Relaxed point defects in ZrTe2O8 (P2)

Each is one defect in a periodic cell, named by the atoms that it adds and removes. Nearby atoms may have rearranged, and its site needn't be the most stable one. Unless it was free, the lattice is the bulk crystal's, which may come from another functional.

One interstitial K atom (KO64Te16Zr8, charge +1), loosely relaxed in r2SCAN:
89
Lattice="9.7468 -5.8027 -0.2463 -9.7468 -5.8027 0.2463 0.4313 -5.8027 -10.068" pbc="T T T"
Te -2.066 -10.536 -10
O 4.01 -9.305 -9.363
O -0.845 -9.327 -9.34
O -0.81 -15.148 -9.219
O 3.815 -11.962 -9.178
O -1.081 -11.965 -9.062
O -5.661 -9.347 -9.093
O -1.092 -6.173 -9.066
O -5.866 -12.01 -8.995
O 6.589 -10.713 -8.643
O 1.71 -10.758 -8.545
O -3.148 -10.724 -8.367
O 1.583 -13.525 -8.296
O -7.946 -10.766 -8.28
O 1.596 -7.704 -8.272
O -3.293 -13.513 -8.17
O -3.395 -7.663 -8.221
Zr 0.359 -9.171 -7.738
Zr 5.201 -9.096 -7.717
Te 2.848 -6.456 -7.67
Te 2.782 -12.282 -7.607
Zr 0.358 -14.904 -7.549
Te -2.093 -12.275 -7.476
Te -2.17 -6.469 -7.523
Zr -4.529 -9.1 -7.409
O -1.027 -7.852 -7.033
O 3.983 -7.712 -6.934
O -0.911 -13.549 -6.817
O 3.791 -10.743 -6.714
O -5.793 -7.732 -6.668
O -1.043 -10.759 -6.586
O -5.853 -10.725 -6.47
O -1.078 -5.012 -6.54
O 1.714 -12.01 -6.052
O 1.836 -6.099 -6.126
O 1.457 -9.388 -5.973
O 6.311 -9.315 -6.013
O -3.139 -11.986 -5.911
O -3.176 -6.204 -5.912
O -3.319 -9.311 -5.753
O -8.222 -9.335 -5.629
Te 2.624 -10.545 -5.11
Te 2.733 -4.706 -5.111
Te -2.192 -10.545 -4.963
K 0.215 -7.365 -5.038
Te -2.299 -4.706 -4.963
O 3.75 -9.311 -4.319
O 3.612 -6.199 -4.157
O -1.095 -3.528 -4.196
O -1.026 -9.388 -4.1
O -5.881 -9.311 -4.059
O -1.282 -12.009 -4.021
O -6.175 -6.183 -3.915
O -1.398 -6.093 -3.942
O 1.475 -10.759 -3.487
O 1.513 -5.013 -3.533
O -3.359 -10.743 -3.359
O 6.228 -7.734 -3.404
O -3.461 -4.925 -3.357
O -3.546 -7.715 -3.14
O 1.459 -7.85 -3.042
O -8.401 -7.749 -3.009
Zr 4.961 -9.1 -2.664
Te 7.398 -6.479 -2.711
Te 2.603 -6.469 -2.549
Zr 0.075 -3.299 -2.524
Zr -4.768 -9.095 -2.356
Te -7.222 -6.472 -2.35
Te -2.415 -6.456 -2.402
Zr 0.074 -9.17 -2.337
O 3.828 -7.662 -1.853
O -1.161 -7.703 -1.8
O -1.148 -1.917 -1.776
O -6.018 -7.707 -1.656
O 3.591 -4.909 -1.675
O -1.278 -10.755 -1.528
O -1.369 -4.961 -1.546
O -6.166 -4.92 -1.46
O 6.364 -6.16 -1.14
O 1.525 -6.175 -1.006
O 1.242 -3.544 -0.853
O -8.234 -6.163 -0.765
O -3.449 -6.208 -0.832
O -3.579 -9.305 -0.709
O 1.277 -9.328 -0.734
O -3.656 -3.545 -0.732
Te 7.317 -4.723 -0.184
Te 2.431 -4.724 -0.068
Te -7.249 -4.733 0.174

One interstitial K atom (KO64Te16Zr8, charge -1), loosely relaxed in r2SCAN:
89
Lattice="9.7468 -5.8027 -0.2463 -9.7468 -5.8027 0.2463 0.4313 -5.8027 -10.068" pbc="T T T"
Te -2.011 -10.61 -9.974
O 4.09 -9.44 -9.31
O -0.952 -15.128 -9.181
O 3.843 -12.101 -9.223
O -5.815 -9.353 -9.167
O -0.822 -9.413 -9.205
O -1.121 -12.026 -8.995
O -1.065 -6.171 -9.018
O -5.995 -11.98 -8.938
O 6.585 -10.759 -8.601
O 1.785 -10.83 -8.515
O 1.568 -13.571 -8.289
O -8.098 -10.77 -8.29
O -3.191 -10.755 -8.348
O 1.572 -7.747 -8.293
O -3.31 -7.684 -8.196
O -3.393 -13.415 -8.007
Zr 0.301 -14.982 -7.653
Te 2.793 -12.328 -7.647
Zr -4.569 -9.096 -7.581
Zr 0.335 -9.133 -7.551
Zr 5.205 -9.118 -7.64
Te 2.746 -6.489 -7.606
Te -2.114 -6.459 -7.46
Te -2.138 -12.195 -7.385
O -0.969 -13.58 -6.946
O 3.909 -7.761 -6.916
O -0.911 -7.737 -6.855
O 3.851 -10.806 -6.71
O -5.796 -7.773 -6.698
O -1.065 -10.636 -6.614
O -6.007 -10.77 -6.462
O -1.08 -4.946 -6.53
O 1.803 -12.054 -6.06
O 1.662 -6.217 -6.056
O 6.366 -9.362 -5.968
O 1.501 -9.458 -5.866
O -3.509 -9.343 -5.93
O -3.134 -6.228 -5.861
O -2.862 -11.973 -5.624
O -8.353 -9.38 -5.632
Te 2.724 -10.622 -5.081
Te 2.579 -4.773 -5.084
Te -2.223 -10.172 -4.905
Te -2.235 -4.756 -4.903
K -0.069 -12.982 -4.83
O 3.856 -9.407 -4.311
O -1.384 -8.633 -4.301
O 3.518 -6.247 -4.154
O -1.105 -3.543 -4.068
O -6.059 -9.351 -4.039
O -0.806 -10.907 -3.905
O -6.115 -6.313 -3.892
O -1.253 -6.131 -3.944
O 1.605 -10.893 -3.478
O -3.447 -10.491 -3.47
O 1.428 -5.044 -3.476
O 1.268 -7.859 -3.289
O 6.105 -7.946 -3.283
O -3.389 -5.005 -3.31
O -3.649 -7.703 -3.109
O -8.334 -7.931 -2.821
Zr -0.099 -9.324 -2.673
Te 7.422 -6.708 -2.694
Te 2.443 -6.614 -2.611
Zr 4.906 -9.248 -2.537
Zr -4.757 -9.237 -2.418
Te -2.355 -6.577 -2.441
Te -7.139 -6.598 -2.284
Zr 0.094 -3.516 -2.311
O 3.644 -7.824 -1.888
O -1.18 -7.819 -1.755
O 3.57 -5.035 -1.702
O -5.974 -7.819 -1.565
O -1.143 -2.175 -1.612
O -1.288 -5.051 -1.479
O -1.259 -10.686 -1.415
O -6.171 -5.057 -1.383
O 6.394 -6.266 -1.113
O 1.467 -6.22 -1.012
O 1.207 -9.382 -0.944
O -3.385 -6.238 -0.857
O -8.276 -6.264 -0.774
O -3.691 -9.404 -0.682
O 1.313 -3.583 -0.703
O -3.638 -3.6 -0.616
Te 7.289 -4.775 -0.204
Te 2.512 -4.825 -0.076
Te -7.421 -4.764 0.143

One interstitial K atom (KO64Te16Zr8, atomic moments summing to 0.9 μB), loosely relaxed in r2SCAN:
89
Lattice="9.7468 -5.8027 -0.2463 -9.7468 -5.8027 0.2463 0.4313 -5.8027 -10.068" pbc="T T T"
Te 7.658 -10.549 -10.201
Te -2.008 -10.592 -9.981
O 4.079 -9.423 -9.304
O -0.955 -15.112 -9.196
O 3.846 -12.088 -9.219
O -0.824 -9.389 -9.222
O -5.797 -9.334 -9.154
O -1.106 -12.011 -9.007
O -1.096 -6.159 -9.003
O -5.977 -11.972 -8.937
O 6.554 -10.755 -8.565
O 1.779 -10.822 -8.515
O 1.568 -13.569 -8.281
O -8.086 -10.77 -8.3
O -3.178 -10.752 -8.35
O 1.567 -7.742 -8.301
O -3.318 -7.711 -8.176
O -3.401 -13.442 -8.055
Zr 0.317 -14.997 -7.666
Te 2.795 -12.32 -7.649
Zr 0.343 -9.131 -7.556
Zr 5.186 -9.119 -7.617
Te 2.743 -6.484 -7.612
Zr -4.584 -9.11 -7.537
Te -2.145 -12.238 -7.423
Te -2.123 -6.488 -7.442
O -0.982 -13.612 -6.965
O 3.907 -7.745 -6.908
O -0.919 -7.762 -6.841
O 3.856 -10.791 -6.71
O -5.798 -7.765 -6.685
O -1.064 -10.698 -6.571
O -6.009 -10.764 -6.46
O -1.084 -4.974 -6.531
O 1.802 -12.017 -6.072
O 1.651 -6.208 -6.067
O 6.377 -9.368 -5.959
O -3.512 -9.353 -5.86
O 1.51 -9.421 -5.879
O -3.151 -6.242 -5.858
O -2.925 -12.022 -5.675
O -8.348 -9.376 -5.636
Te 2.723 -10.586 -5.096
Te 2.573 -4.775 -5.083
K -0.012 -13.055 -4.877
Te -2.243 -10.294 -4.929
Te -2.229 -4.779 -4.909
O 3.863 -9.38 -4.315
O -1.216 -8.865 -4.348
O 3.496 -6.254 -4.157
O -1.075 -3.597 -4.065
O -6.041 -9.366 -4.039
O -1.279 -6.206 -3.97
O -6.122 -6.273 -3.902
O -1.007 -11.198 -3.753
O 1.557 -10.868 -3.517
O 1.421 -5.032 -3.467
O -3.455 -10.594 -3.428
O 6.181 -7.839 -3.345
O -3.381 -5.004 -3.31
O 1.267 -7.868 -3.25
O -3.577 -7.757 -3.134
O -8.285 -7.924 -2.828
Zr -0.066 -9.324 -2.62
Zr 4.96 -9.169 -2.587
Te 2.44 -6.597 -2.599
Te 7.389 -6.524 -2.639
Zr -4.786 -9.197 -2.407
Te -2.347 -6.571 -2.434
Te -7.133 -6.557 -2.296
Zr 0.097 -3.462 -2.323
O 3.676 -7.793 -1.901
O -1.174 -7.841 -1.771
O 3.557 -5.009 -1.701
O -1.09 -1.993 -1.74
O -5.938 -7.754 -1.576
O -1.283 -5.03 -1.494
O -1.329 -10.722 -1.384
O -6.171 -4.996 -1.415
O 6.33 -6.235 -1.054
O 1.474 -6.225 -0.995
O 1.196 -9.393 -0.918
O -3.374 -6.241 -0.853
O -8.256 -6.241 -0.781
O -3.707 -9.38 -0.681
O -3.614 -3.582 -0.662
O 1.296 -3.58 -0.712
Te 2.504 -4.811 -0.068
Te -7.385 -4.753 0.147
